Relaxed surfaces of Sb2Ni2ZnTe4Mg5 (R3m)

Miller indices refer to the conventional cell with roughly a = 4.2 Å, c = 62.0 Å. A slab's termination, or an adsorbate's site, needn't be the most stable one. Unless it was free, the lattice is the bulk crystal's, which may come from another functional.

A (0001) slab (10 Mg, 4 Ni, 4 Sb, 8 Te and 2 Zn atoms), relaxed in RPBE with the first 20 atoms held:
28
Lattice="4.2971 0 0 0 7.4428 0 0 0 35.2152" pbc="T T F"
Te 0 2.481 10.59
Te 2.149 6.202 10.59
Mg 2.149 1.24 12.346
Mg 0 4.962 12.346
Te 0 0 14.059
Te 2.149 3.721 14.059
Mg 2.149 1.24 15.809
Mg 0 4.962 15.809
Te 0 2.481 17.53
Te 2.149 6.202 17.53
Mg 2.149 1.24 19.229
Mg 0 4.962 19.229
Sb 0 0 21.108
Sb 2.149 3.721 21.108
Ni 2.149 1.24 21.929
Ni 0 4.962 21.929
Zn 0 2.481 22.788
Zn 2.149 6.202 22.788
Sb 2.149 1.24 24.526
Sb 0 4.962 24.526
Te 0 6.481 6.773
Mg 2.149 0.084 8.134
Mg 0 4.906 9.119
Ni 2.149 6.193 25.248
Ni 0 2.474 25.316
Mg 0 7.412 26.449
Mg 2.149 3.774 26.573
Te 0 2.439 27.951

A (0001) slab with H added as an adsorbate (1 H, 20 Mg, 8 Ni, 8 Sb, 16 Te and 4 Zn atoms), relaxed in RPBE with the first 46 atoms held:
57
Lattice="4.2971 7.4428 0 -4.2971 7.4428 0 0 0 35.2152" pbc="T T F"
Te 0 6.481 5.523
Te 0 13.924 5.523
Mg -2.149 7.527 6.884
Mg 2.149 7.527 6.884
Mg 0 4.906 7.869
Mg 0 12.349 7.869
Te 0 2.481 9.34
Te -2.149 6.202 9.34
Te 2.149 6.202 9.34
Te 0 9.924 9.34
Mg 0 4.962 11.096
Mg -2.149 8.683 11.096
Mg 2.149 8.683 11.096
Mg 0 12.405 11.096
Te 0 0 12.809
Te -2.149 3.721 12.809
Te 2.149 3.721 12.809
Te 0 7.443 12.809
Mg 0 4.962 14.559
Mg -2.149 8.683 14.559
Mg 2.149 8.683 14.559
Mg 0 12.405 14.559
Te 0 2.481 16.28
Te -2.149 6.202 16.28
Te 2.149 6.202 16.28
Te 0 9.924 16.28
Mg 0 4.962 17.979
Mg -2.149 8.683 17.979
Mg 2.149 8.683 17.979
Mg 0 12.405 17.979
Sb 0 0 19.858
Sb -2.149 3.721 19.858
Sb 2.149 3.721 19.858
Sb 0 7.443 19.858
Ni 0 4.962 20.679
Ni -2.149 8.683 20.679
Ni 2.149 8.683 20.679
Ni 0 12.405 20.679
Zn 0 2.481 21.538
Zn -2.149 6.202 21.538
Zn 2.149 6.202 21.538
Zn 0 9.924 21.538
Sb 0 4.962 23.276
Sb -2.149 8.683 23.276
Sb 2.149 8.683 23.276
Sb 0 12.405 23.276
Ni 2.149 6.191 24.006
Ni -0.004 2.478 24.08
Ni -2.149 6.198 24.132
Ni 0.004 9.921 24.08
Mg -0.021 7.403 25.214
Mg 0.021 14.846 25.214
Mg 2.149 3.783 25.327
Mg -2.149 3.822 25.375
H -2.149 6.12 25.7
Te 0.002 2.434 26.708
Te -0.002 9.877 26.708

A (0 1 -1 20) slab (20 Mg, 8 Ni, 8 Sb, 16 Te and 4 Zn atoms), relaxed in RPBE with the first 18 atoms held:
56
Lattice="4.2971 0 0 0 32.4363 0 0 0 24.168" pbc="T T F"
Te 2.149 16.105 10.33
Te 0 31.424 11.188
Ni 2.149 26.853 11.538
Mg 0 28.411 11.462
Mg 2.149 1.044 11.705
Te 0 9.125 11.671
Sb 0 25.356 11.685
Mg 0 6.124 11.958
Zn 0 22.339 11.955
Ni 2.149 20.836 12.096
Te 0 3.095 12.213
Mg 2.149 11.201 12.21
Sb 0 19.359 12.268
Mg 0 16.251 12.429
Te 0 13.259 12.727
Te 2.149 28.578 13.586
Ni 0 24.007 13.936
Mg 2.149 25.565 13.859
Sb 0 24.867 7.331
Ni 2.149 26.327 7.55
Zn 0 27.647 7.582
Te 0 19.084 7.655
Mg 0 21.769 7.918
Te 2.149 1.889 8.743
Mg 2.149 31.427 9.053
Sb 2.149 28.32 9.191
Ni 0 29.721 9.234
Te 2.149 11.877 9.31
Mg 0 3.666 9.365
Mg 2.149 18.958 9.498
Ni 0 23.693 9.714
Zn 2.149 25.085 9.65
Te 2.149 6.027 9.804
Mg 2.149 9.004 9.798
Mg 0 13.872 9.899
Sb 2.149 22.203 9.939
Sb 2.149 22.518 14.117
Mg 2.149 3.277 14.21
Mg 0 30.436 14.224
Zn 2.149 19.393 14.254
Te 2.149 6.404 14.366
Mg 0 8.918 14.549
Mg 2.149 13.652 14.525
Te 2.149 0.277 14.611
Ni 0 17.928 14.552
Sb 2.149 16.541 14.882
Te 2.149 10.622 15.197
Te 0 25.697 16.131
Ni 2.149 21.007 16.18
Mg 0 22.704 16.266
Sb 0 19.702 16.447
Mg 2.149 27.919 16.409
Mg 0 0.211 16.505
Mg 2.149 4.999 16.794
Te 0 3.192 16.851
Te 0 29.841 17.114

A (0 1 -1 20) slab (20 Mg, 8 Ni, 8 Sb, 16 Te and 4 Zn atoms), relaxed in RPBE with the first 34 atoms held:
56
Lattice="4.2971 0 0 0 32.4363 0 0 0 24.168" pbc="T T F"
Sb 0 24.867 6.081
Ni 2.149 26.327 6.3
Zn 0 27.647 6.332
Te 0 19.084 6.405
Mg 0 21.769 6.668
Te 2.149 1.889 7.493
Mg 2.149 31.427 7.803
Sb 2.149 28.32 7.941
Ni 0 29.721 7.984
Mg 0 3.666 8.115
Te 2.149 11.877 8.06
Mg 2.149 18.958 8.248
Zn 2.149 25.085 8.4
Mg 2.149 9.004 8.548
Ni 0 23.693 8.464
Te 2.149 6.027 8.554
Mg 0 13.872 8.649
Sb 2.149 22.203 8.689
Te 2.149 16.105 9.08
Te 0 31.424 9.938
Mg 0 28.411 10.212
Ni 2.149 26.853 10.288
Te 0 9.125 10.421
Sb 0 25.356 10.435
Mg 2.149 1.044 10.455
Mg 0 6.124 10.708
Zn 0 22.339 10.705
Ni 2.149 20.836 10.846
Te 0 3.095 10.963
Mg 2.149 11.201 10.96
Sb 0 19.359 11.018
Mg 0 16.251 11.179
Te 0 13.259 11.477
Te 2.149 28.578 12.336
Ni 0 24.068 12.674
Mg 2.149 25.614 12.725
Sb 2.149 22.554 12.852
Mg 2.149 3.287 12.958
Zn 2.149 19.399 13.004
Mg 0 30.446 12.97
Te 2.149 6.407 13.111
Mg 0 8.938 13.298
Mg 2.149 13.658 13.272
Ni 0 17.933 13.303
Te 2.149 0.284 13.36
Sb 2.149 16.545 13.637
Te 2.149 10.633 13.953
Ni 2.149 21.032 14.909
Te 0 25.722 14.92
Mg 0 22.718 14.99
Sb 0 19.723 15.185
Mg 2.149 27.972 15.181
Mg 0 0.241 15.254
Mg 2.149 5.015 15.543
Te 0 3.211 15.611
Te 0 29.872 15.875

A (0 1 -1 20) slab (20 Mg, 8 Ni, 8 Sb, 16 Te and 4 Zn atoms), relaxed in RPBE with the first 37 atoms held:
56
Lattice="4.2971 0 0 0 32.4363 0 0 0 24.168" pbc="T T F"
Te 0 29.841 5.804
Te 0 3.192 6.067
Mg 2.149 4.999 6.124
Mg 0 0.211 6.413
Sb 0 19.702 6.471
Mg 2.149 27.919 6.509
Ni 2.149 21.007 6.737
Mg 0 22.704 6.652
Te 0 25.697 6.787
Te 2.149 10.622 7.721
Sb 2.149 16.541 8.036
Te 2.149 0.277 8.307
Mg 0 8.918 8.369
Mg 2.149 13.652 8.393
Ni 0 17.928 8.366
Te 2.149 6.404 8.552
Mg 2.149 3.277 8.708
Zn 2.149 19.393 8.664
Mg 0 30.436 8.694
Sb 2.149 22.518 8.801
Ni 0 24.007 8.982
Mg 2.149 25.565 9.059
Te 2.149 28.578 9.332
Te 0 13.259 10.191
Mg 0 16.251 10.489
Te 0 3.095 10.705
Mg 2.149 11.201 10.708
Sb 0 19.359 10.65
Ni 2.149 20.836 10.822
Mg 0 6.124 10.96
Zn 0 22.339 10.963
Mg 2.149 1.044 11.213
Te 0 9.125 11.247
Sb 0 25.356 11.233
Ni 2.149 26.853 11.38
Mg 0 28.411 11.456
Te 0 31.424 11.73
Te 2.149 15.93 12.643
Mg 0 13.782 13.039
Sb 2.149 22.198 12.976
Te 2.149 6.008 13.116
Mg 2.149 8.971 13.116
Ni 0 23.689 13.209
Zn 2.149 25.079 13.267
Mg 2.149 18.825 13.399
Mg 0 3.665 13.555
Te 2.149 11.812 13.629
Sb 2.149 28.32 13.726
Ni 0 29.72 13.683
Mg 2.149 31.425 13.867
Te 2.149 1.885 14.174
Mg 0 21.725 14.968
Te 0 19.036 15.23
Zn 0 27.645 15.334
Ni 2.149 26.324 15.366
Sb 0 24.865 15.583

A (0 1 -1 20) slab with H added as an adsorbate (1 H, 40 Mg, 16 Ni, 16 Sb, 32 Te and 8 Zn atoms), relaxed in RPBE with the first 68 atoms held:
113
Lattice="8.5942 0 0 0 32.4363 0 0 0 24.168" pbc="T T F"
Sb 0 24.867 6.081
Sb 4.297 24.867 6.081
Ni 2.149 26.327 6.3
Ni 6.446 26.327 6.3
Zn 0 27.647 6.332
Zn 4.297 27.647 6.332
Te 0 19.084 6.405
Te 4.297 19.084 6.405
Mg 0 21.769 6.668
Mg 4.297 21.769 6.668
Te 2.149 1.889 7.493
Te 6.446 1.889 7.493
Mg 2.149 31.427 7.803
Mg 6.446 31.427 7.803
Sb 2.149 28.32 7.941
Sb 6.446 28.32 7.941
Ni 0 29.721 7.984
Ni 4.297 29.721 7.984
Mg 0 3.666 8.115
Mg 4.297 3.666 8.115
Te 2.149 11.877 8.06
Te 6.446 11.877 8.06
Mg 2.149 18.958 8.248
Mg 6.446 18.958 8.248
Zn 2.149 25.085 8.4
Zn 6.446 25.085 8.4
Mg 2.149 9.004 8.548
Mg 6.446 9.004 8.548
Ni 0 23.693 8.464
Ni 4.297 23.693 8.464
Te 2.149 6.027 8.554
Te 6.446 6.027 8.554
Mg 0 13.872 8.649
Mg 4.297 13.872 8.649
Sb 2.149 22.203 8.689
Sb 6.446 22.203 8.689
Te 2.149 16.105 9.08
Te 6.446 16.105 9.08
Te 0 31.424 9.938
Te 4.297 31.424 9.938
Mg 0 28.411 10.212
Mg 4.297 28.411 10.212
Ni 2.149 26.853 10.288
Ni 6.446 26.853 10.288
Te 0 9.125 10.421
Te 4.297 9.125 10.421
Sb 0 25.356 10.435
Sb 4.297 25.356 10.435
Mg 2.149 1.044 10.455
Mg 6.446 1.044 10.455
Mg 0 6.124 10.708
Mg 4.297 6.124 10.708
Zn 0 22.339 10.705
Zn 4.297 22.339 10.705
Ni 2.149 20.836 10.846
Ni 6.446 20.836 10.846
Te 0 3.095 10.963
Te 4.297 3.095 10.963
Mg 2.149 11.201 10.96
Mg 6.446 11.201 10.96
Sb 0 19.359 11.018
Sb 4.297 19.359 11.018
Mg 0 16.251 11.179
Mg 4.297 16.251 11.179
Te 0 13.259 11.477
Te 4.297 13.259 11.477
Te 2.149 28.578 12.336
Te 6.446 28.578 12.336
Ni 4.296 24.066 12.671
Ni 8.593 24.065 12.671
Mg 2.147 25.629 12.741
Mg 6.447 25.625 12.74
Mg 2.162 3.166 12.946
Sb 2.147 22.554 12.858
Sb 6.444 22.553 12.858
Zn 2.148 19.422 13.013
Zn 6.445 19.422 13.012
Mg 0.01 30.419 12.962
Mg 4.331 30.429 13.012
Te 2.72 6.296 13.212
Te 6.91 6.522 13.24
Te 2.301 0.139 13.281
Te 6.559 0.187 13.297
Mg 4.169 9.041 13.34
Mg 8.362 9.181 13.275
Mg 2.141 13.671 13.268
Mg 6.433 13.695 13.263
Ni 0.001 17.953 13.301
Ni 4.294 17.953 13.301
Mg 6.622 3.297 13.384
Sb 2.147 16.551 13.637
Sb 6.444 16.562 13.641
Te 2.02 10.682 13.982
Te 6.27 10.787 14.033
Mg 0.388 5.901 14.927
Ni 2.146 21.049 14.923
Ni 6.443 21.049 14.923
Te 0.007 25.728 14.92
Te 4.306 25.728 14.923
Mg 4.295 22.742 15.008
Mg 8.591 22.744 15.01
Mg 0.148 0.195 15.137
Mg 4.424 0.308 15.228
Sb 4.295 19.741 15.189
Sb 8.592 19.742 15.189
Mg 2.215 28.013 15.19
Mg 6.479 28.007 15.191
Te 0.452 3.073 15.332
Mg 2.883 4.747 15.749
Te 4.988 3.016 15.818
Te 0.062 29.863 15.885
Te 4.358 29.889 15.903
H 1.628 6.032 16.357

A (0 1 -1 20) slab with H added as an adsorbate (1 H, 40 Mg, 16 Ni, 16 Sb, 32 Te and 8 Zn atoms), relaxed in RPBE with the first 68 atoms held:
113
Lattice="8.5942 0 0 0 32.4363 0 0 0 24.168" pbc="T T F"
Sb 0 24.867 6.081
Sb 4.297 24.867 6.081
Ni 2.149 26.327 6.3
Ni 6.446 26.327 6.3
Zn 0 27.647 6.332
Zn 4.297 27.647 6.332
Te 0 19.084 6.405
Te 4.297 19.084 6.405
Mg 0 21.769 6.668
Mg 4.297 21.769 6.668
Te 2.149 1.889 7.493
Te 6.446 1.889 7.493
Mg 2.149 31.427 7.803
Mg 6.446 31.427 7.803
Sb 2.149 28.32 7.941
Sb 6.446 28.32 7.941
Ni 0 29.721 7.984
Ni 4.297 29.721 7.984
Mg 0 3.666 8.115
Mg 4.297 3.666 8.115
Te 2.149 11.877 8.06
Te 6.446 11.877 8.06
Mg 2.149 18.958 8.248
Mg 6.446 18.958 8.248
Zn 2.149 25.085 8.4
Zn 6.446 25.085 8.4
Mg 2.149 9.004 8.548
Mg 6.446 9.004 8.548
Ni 0 23.693 8.464
Ni 4.297 23.693 8.464
Te 2.149 6.027 8.554
Te 6.446 6.027 8.554
Mg 0 13.872 8.649
Mg 4.297 13.872 8.649
Sb 2.149 22.203 8.689
Sb 6.446 22.203 8.689
Te 2.149 16.105 9.08
Te 6.446 16.105 9.08
Te 0 31.424 9.938
Te 4.297 31.424 9.938
Mg 0 28.411 10.212
Mg 4.297 28.411 10.212
Ni 2.149 26.853 10.288
Ni 6.446 26.853 10.288
Te 0 9.125 10.421
Te 4.297 9.125 10.421
Sb 0 25.356 10.435
Sb 4.297 25.356 10.435
Mg 2.149 1.044 10.455
Mg 6.446 1.044 10.455
Mg 0 6.124 10.708
Mg 4.297 6.124 10.708
Zn 0 22.339 10.705
Zn 4.297 22.339 10.705
Ni 2.149 20.836 10.846
Ni 6.446 20.836 10.846
Te 0 3.095 10.963
Te 4.297 3.095 10.963
Mg 2.149 11.201 10.96
Mg 6.446 11.201 10.96
Sb 0 19.359 11.018
Sb 4.297 19.359 11.018
Mg 0 16.251 11.179
Mg 4.297 16.251 11.179
Te 0 13.259 11.477
Te 4.297 13.259 11.477
Te 2.149 28.578 12.336
Te 6.446 28.578 12.336
Mg 2.154 3.831 12.545
Ni 8.593 24.03 12.646
Ni 4.296 24.058 12.676
Mg 2.15 25.62 12.738
Mg 6.448 25.617 12.734
Sb 2.153 22.534 12.847
Sb 6.437 22.532 12.847
Mg 6.18 3.35 13.01
Zn 2.148 19.396 13.001
Zn 6.447 19.395 13.001
Mg 4.261 30.349 13.009
Te 6.707 6.234 13.234
Te 2.334 6.638 13.321
Mg 0.065 8.938 13.315
Mg 4.217 9.072 13.335
Mg 2.145 13.685 13.269
Mg 6.447 13.661 13.273
Ni 4.299 17.938 13.295
Ni 8.592 17.939 13.302
Te 2.252 0.208 13.385
Te 6.823 0.519 13.547
Mg 0.116 30.46 13.47
Sb 2.148 16.544 13.645
Sb 6.445 16.532 13.639
Te 6.466 10.59 13.944
Te 2.107 10.753 14
H 1.412 3.415 14.145
Mg 0.457 1.876 14.866
Ni 2.148 21.015 14.908
Ni 6.44 21.014 14.908
Te 0.013 25.571 14.851
Te 4.316 25.699 14.941
Mg 4.292 22.711 15.001
Mg 8.59 22.682 14.996
Mg 4.502 0.288 15.185
Sb 4.294 19.715 15.189
Sb 8.592 19.711 15.201
Mg 6.541 27.927 15.218
Mg 2.247 27.95 15.229
Mg 2.155 4.668 15.449
Te 4.577 3.235 15.636
Mg 6.863 4.843 15.695
Te 4.425 29.929 15.844
Te 0.091 29.507 16.117
Te 0.234 3.627 17.152

A (0 1 -1 20) slab with H added as an adsorbate (1 H, 40 Mg, 16 Ni, 16 Sb, 32 Te and 8 Zn atoms), relaxed in RPBE with the first 68 atoms held:
113
Lattice="8.5942 0 0 0 32.4363 0 0 0 24.168" pbc="T T F"
Sb 0 24.867 6.081
Sb 4.297 24.867 6.081
Ni 2.149 26.327 6.3
Ni 6.446 26.327 6.3
Zn 0 27.647 6.332
Zn 4.297 27.647 6.332
Te 0 19.084 6.405
Te 4.297 19.084 6.405
Mg 0 21.769 6.668
Mg 4.297 21.769 6.668
Te 2.149 1.889 7.493
Te 6.446 1.889 7.493
Mg 2.149 31.427 7.803
Mg 6.446 31.427 7.803
Sb 2.149 28.32 7.941
Sb 6.446 28.32 7.941
Ni 0 29.721 7.984
Ni 4.297 29.721 7.984
Mg 0 3.666 8.115
Mg 4.297 3.666 8.115
Te 2.149 11.877 8.06
Te 6.446 11.877 8.06
Mg 2.149 18.958 8.248
Mg 6.446 18.958 8.248
Zn 2.149 25.085 8.4
Zn 6.446 25.085 8.4
Mg 2.149 9.004 8.548
Mg 6.446 9.004 8.548
Ni 0 23.693 8.464
Ni 4.297 23.693 8.464
Te 2.149 6.027 8.554
Te 6.446 6.027 8.554
Mg 0 13.872 8.649
Mg 4.297 13.872 8.649
Sb 2.149 22.203 8.689
Sb 6.446 22.203 8.689
Te 2.149 16.105 9.08
Te 6.446 16.105 9.08
Te 0 31.424 9.938
Te 4.297 31.424 9.938
Mg 0 28.411 10.212
Mg 4.297 28.411 10.212
Ni 2.149 26.853 10.288
Ni 6.446 26.853 10.288
Te 0 9.125 10.421
Te 4.297 9.125 10.421
Sb 0 25.356 10.435
Sb 4.297 25.356 10.435
Mg 2.149 1.044 10.455
Mg 6.446 1.044 10.455
Mg 0 6.124 10.708
Mg 4.297 6.124 10.708
Zn 0 22.339 10.705
Zn 4.297 22.339 10.705
Ni 2.149 20.836 10.846
Ni 6.446 20.836 10.846
Te 0 3.095 10.963
Te 4.297 3.095 10.963
Mg 2.149 11.201 10.96
Mg 6.446 11.201 10.96
Sb 0 19.359 11.018
Sb 4.297 19.359 11.018
Mg 0 16.251 11.179
Mg 4.297 16.251 11.179
Te 0 13.259 11.477
Te 4.297 13.259 11.477
Te 2.149 28.578 12.336
Te 6.446 28.578 12.336
Ni 0 24.064 12.671
Ni 4.297 24.064 12.671
Mg 2.149 25.621 12.738
Mg 6.446 25.625 12.739
Te 2.149 6.32 12.935
Sb 2.149 22.552 12.861
Sb 6.446 22.553 12.862
Mg 6.446 3.119 12.997
Mg 2.149 3.378 13.011
Zn 2.149 19.413 13.014
Zn 6.446 19.414 13.013
Mg 0.017 30.434 12.982
Mg 4.28 30.434 12.982
Te 6.446 0.166 13.318
Te 2.149 0.252 13.338
Te 6.446 6.671 13.347
Mg 4.372 8.963 13.335
Mg 8.52 8.963 13.335
Mg 2.149 13.598 13.283
Mg 6.446 13.646 13.277
Ni 0.004 17.941 13.302
Ni 4.293 17.941 13.302
Sb 2.149 16.529 13.617
Sb 6.446 16.548 13.623
Te 2.149 10.598 13.925
Te 6.446 10.77 13.982
Ni 2.149 21.044 14.921
Ni 6.446 21.044 14.921
Te 0 25.737 14.925
Te 4.297 25.737 14.925
Mg 0 22.739 15.01
Mg 4.297 22.739 15.01
Mg 4.303 0.262 15.21
Mg 8.588 0.262 15.21
Sb 0 19.733 15.186
Sb 4.297 19.733 15.186
Mg 2.149 27.998 15.19
Mg 6.446 28.006 15.187
Te 0.01 3.195 15.387
Te 4.288 3.195 15.387
Mg 6.446 4.938 15.496
Mg 2.149 5.273 15.666
Te 0.002 29.891 15.889
Te 4.295 29.891 15.889
H 2.149 6.309 17.051

A (0 1 -1 20) slab with H added as an adsorbate (1 H, 40 Mg, 16 Ni, 16 Sb, 32 Te and 8 Zn atoms), relaxed in RPBE with the first 68 atoms held:
113
Lattice="8.5942 0 0 0 32.4363 0 0 0 24.168" pbc="T T F"
Sb 0 24.867 6.081
Sb 4.297 24.867 6.081
Ni 2.149 26.327 6.3
Ni 6.446 26.327 6.3
Zn 0 27.647 6.332
Zn 4.297 27.647 6.332
Te 0 19.084 6.405
Te 4.297 19.084 6.405
Mg 0 21.769 6.668
Mg 4.297 21.769 6.668
Te 2.149 1.889 7.493
Te 6.446 1.889 7.493
Mg 2.149 31.427 7.803
Mg 6.446 31.427 7.803
Sb 2.149 28.32 7.941
Sb 6.446 28.32 7.941
Ni 0 29.721 7.984
Ni 4.297 29.721 7.984
Mg 0 3.666 8.115
Mg 4.297 3.666 8.115
Te 2.149 11.877 8.06
Te 6.446 11.877 8.06
Mg 2.149 18.958 8.248
Mg 6.446 18.958 8.248
Zn 2.149 25.085 8.4
Zn 6.446 25.085 8.4
Mg 2.149 9.004 8.548
Mg 6.446 9.004 8.548
Ni 0 23.693 8.464
Ni 4.297 23.693 8.464
Te 2.149 6.027 8.554
Te 6.446 6.027 8.554
Mg 0 13.872 8.649
Mg 4.297 13.872 8.649
Sb 2.149 22.203 8.689
Sb 6.446 22.203 8.689
Te 2.149 16.105 9.08
Te 6.446 16.105 9.08
Te 0 31.424 9.938
Te 4.297 31.424 9.938
Mg 0 28.411 10.212
Mg 4.297 28.411 10.212
Ni 2.149 26.853 10.288
Ni 6.446 26.853 10.288
Te 0 9.125 10.421
Te 4.297 9.125 10.421
Sb 0 25.356 10.435
Sb 4.297 25.356 10.435
Mg 2.149 1.044 10.455
Mg 6.446 1.044 10.455
Mg 0 6.124 10.708
Mg 4.297 6.124 10.708
Zn 0 22.339 10.705
Zn 4.297 22.339 10.705
Ni 2.149 20.836 10.846
Ni 6.446 20.836 10.846
Te 0 3.095 10.963
Te 4.297 3.095 10.963
Mg 2.149 11.201 10.96
Mg 6.446 11.201 10.96
Sb 0 19.359 11.018
Sb 4.297 19.359 11.018
Mg 0 16.251 11.179
Mg 4.297 16.251 11.179
Te 0 13.259 11.477
Te 4.297 13.259 11.477
Te 2.149 28.578 12.336
Te 6.446 28.578 12.336
Ni -0.001 24.034 12.663
Ni 4.293 24.033 12.666
Mg 2.149 25.594 12.68
Mg 6.444 25.565 12.651
Sb 2.145 22.522 12.855
Sb 6.442 22.515 12.852
Mg 6.347 3.073 12.954
Zn 2.148 19.388 12.997
Zn 6.445 19.383 12.996
Mg 4.378 30.552 12.979
Mg 1.986 3.094 13.056
Te 2.671 6.588 13.096
Te 6.96 6.552 13.121
Te 6.569 0.169 13.345
Mg 4.163 9.139 13.311
Mg 8.478 9.111 13.311
Mg 2.139 13.664 13.27
Mg 6.438 13.659 13.27
Ni 4.296 17.931 13.297
Ni 8.593 17.931 13.297
Mg 0.021 30.475 13.271
Te 2.267 0.172 13.36
Sb 2.147 16.536 13.632
Sb 6.444 16.533 13.633
Te 6.344 10.749 14.016
Te 2.035 10.766 14.027
Ni 2.143 20.995 14.913
Ni 6.441 20.991 14.911
Te 0.03 25.598 14.892
Te 4.319 25.592 14.912
Mg 4.294 22.653 14.989
Mg 8.584 22.659 14.987
Mg 7.95 4.984 15.102
Mg 6.507 27.678 15.102
Mg 3.539 5.057 15.169
Sb 4.291 19.689 15.203
Sb 8.59 19.69 15.202
Mg 2.28 27.812 15.163
Mg 4.547 0.687 15.289
Te 5.664 3.415 15.755
Te 4.498 29.665 15.836
Te 1.427 3.456 15.869
Te 0.148 29.565 16.062
Mg 2.259 31.348 16.054
H 3.304 0.352 16.645

A (0 1 -1 20) slab (40 Mg, 16 Ni, 16 Sb, 32 Te and 8 Zn atoms), relaxed in RPBE with the first 68 atoms held:
112
Lattice="8.5942 0 0 0 32.4363 0 0 0 24.168" pbc="T T F"
Sb 0 24.867 6.081
Sb 4.297 24.867 6.081
Ni 2.149 26.327 6.3
Ni 6.446 26.327 6.3
Zn 0 27.647 6.332
Zn 4.297 27.647 6.332
Te 0 19.084 6.405
Te 4.297 19.084 6.405
Mg 0 21.769 6.668
Mg 4.297 21.769 6.668
Te 2.149 1.889 7.493
Te 6.446 1.889 7.493
Mg 2.149 31.427 7.803
Mg 6.446 31.427 7.803
Sb 2.149 28.32 7.941
Sb 6.446 28.32 7.941
Ni 0 29.721 7.984
Ni 4.297 29.721 7.984
Mg 0 3.666 8.115
Mg 4.297 3.666 8.115
Te 2.149 11.877 8.06
Te 6.446 11.877 8.06
Mg 2.149 18.958 8.248
Mg 6.446 18.958 8.248
Zn 2.149 25.085 8.4
Zn 6.446 25.085 8.4
Mg 2.149 9.004 8.548
Mg 6.446 9.004 8.548
Ni 0 23.693 8.464
Ni 4.297 23.693 8.464
Te 2.149 6.027 8.554
Te 6.446 6.027 8.554
Mg 0 13.872 8.649
Mg 4.297 13.872 8.649
Sb 2.149 22.203 8.689
Sb 6.446 22.203 8.689
Te 2.149 16.105 9.08
Te 6.446 16.105 9.08
Te 0 31.424 9.938
Te 4.297 31.424 9.938
Mg 0 28.411 10.212
Mg 4.297 28.411 10.212
Ni 2.149 26.853 10.288
Ni 6.446 26.853 10.288
Te 0 9.125 10.421
Te 4.297 9.125 10.421
Sb 0 25.356 10.435
Sb 4.297 25.356 10.435
Mg 2.149 1.044 10.455
Mg 6.446 1.044 10.455
Mg 0 6.124 10.708
Mg 4.297 6.124 10.708
Zn 0 22.339 10.705
Zn 4.297 22.339 10.705
Ni 2.149 20.836 10.846
Ni 6.446 20.836 10.846
Te 0 3.095 10.963
Te 4.297 3.095 10.963
Mg 2.149 11.201 10.96
Mg 6.446 11.201 10.96
Sb 0 19.359 11.018
Sb 4.297 19.359 11.018
Mg 0 16.251 11.179
Mg 4.297 16.251 11.179
Te 0 13.259 11.477
Te 4.297 13.259 11.477
Te 2.149 28.578 12.336
Te 6.446 28.578 12.336
Ni 8.588 24.027 12.642
Ni 4.293 24.057 12.674
Mg 6.444 25.636 12.75
Sb 2.15 22.533 12.844
Sb 6.434 22.53 12.842
Mg 2.145 25.641 12.759
Mg 2.153 3.349 12.857
Mg 6.325 3.376 12.925
Zn 2.147 19.384 12.999
Zn 6.446 19.379 13.001
Mg 4.277 30.423 12.995
Te 6.698 6.308 13.177
Te 2.339 6.677 13.296
Mg 0.128 8.859 13.321
Mg 2.145 13.631 13.279
Mg 6.448 13.557 13.293
Ni 4.302 17.925 13.299
Ni 8.588 17.927 13.307
Te 2.259 0.204 13.396
Mg 4.191 9.027 13.358
Te 6.836 0.438 13.507
Mg 0.115 30.522 13.543
Sb 2.148 16.535 13.621
Sb 6.445 16.506 13.613
Te 6.482 10.568 13.915
Te 2.111 10.792 14.006
Te 0.006 25.551 14.843
Mg 0.374 2.181 14.915
Ni 2.144 21.009 14.9
Ni 6.437 21.008 14.899
Te 4.312 25.675 14.935
Mg 4.289 22.705 15.003
Mg 8.585 22.679 15.001
Mg 4.531 0.359 15.141
Sb 4.29 19.709 15.188
Sb 8.589 19.706 15.198
Mg 2.313 28.012 15.234
Mg 6.529 27.966 15.221
Mg 2.092 4.722 15.407
Te 4.62 3.271 15.482
Mg 6.95 4.873 15.627
Te 4.445 29.942 15.84
Te 0.111 29.461 16.15
Te 0.258 3.898 17.329

A (0 1 -1 11) slab (15 Mg, 6 Ni, 6 Sb, 12 Te and 3 Zn atoms), relaxed in RPBE with the first 18 atoms held:
42
Lattice="4.2971 0 0 2.1486 24.956 0 0 0 24.3388" pbc="T T F"
Mg 2.149 13.924 10.276
Te 4.297 3.299 10.745
Mg 2.149 1.189 10.849
Te 2.149 24.026 10.947
Zn 4.297 17.582 11.183
Te 2.149 11.144 11.424
Mg 4.297 9.025 11.521
Te 2.149 6.882 11.604
Ni 2.149 16.184 11.752
Mg 2.149 21.22 12.077
Sb 4.297 14.819 12.342
Ni 4.297 19.751 12.599
Mg 2.149 4.091 12.744
Sb 2.149 18.358 13.172
Mg 4.297 11.889 13.392
Te 2.149 1.264 13.861
Mg 2.149 24.11 13.965
Te 4.297 21.992 14.063
Mg 4.297 15.571 7.863
Mg 4.297 22.528 8.08
Te 4.297 12.885 8.254
Zn 2.149 19.718 8.31
Te 4.297 8.66 8.461
Mg 2.149 10.543 8.661
Ni 4.297 18.23 8.753
Sb 2.149 16.911 9.152
Ni 2.149 21.872 9.469
Mg 4.297 6.133 9.942
Sb 4.297 20.417 10.108
Zn 2.149 15.667 14.374
Mg 2.149 7.159 14.536
Te 4.297 9.041 14.491
Ni 4.297 14.255 14.83
Te 4.297 4.832 14.884
Sb 2.149 13.032 15.396
Mg 4.297 19.427 15.409
Mg 4.297 2.036 15.576
Ni 2.149 17.858 15.765
Sb 4.297 16.436 16.194
Mg 4.297 22.384 16.925
Te 2.149 24.347 16.951
Te 2.149 20.023 17.314
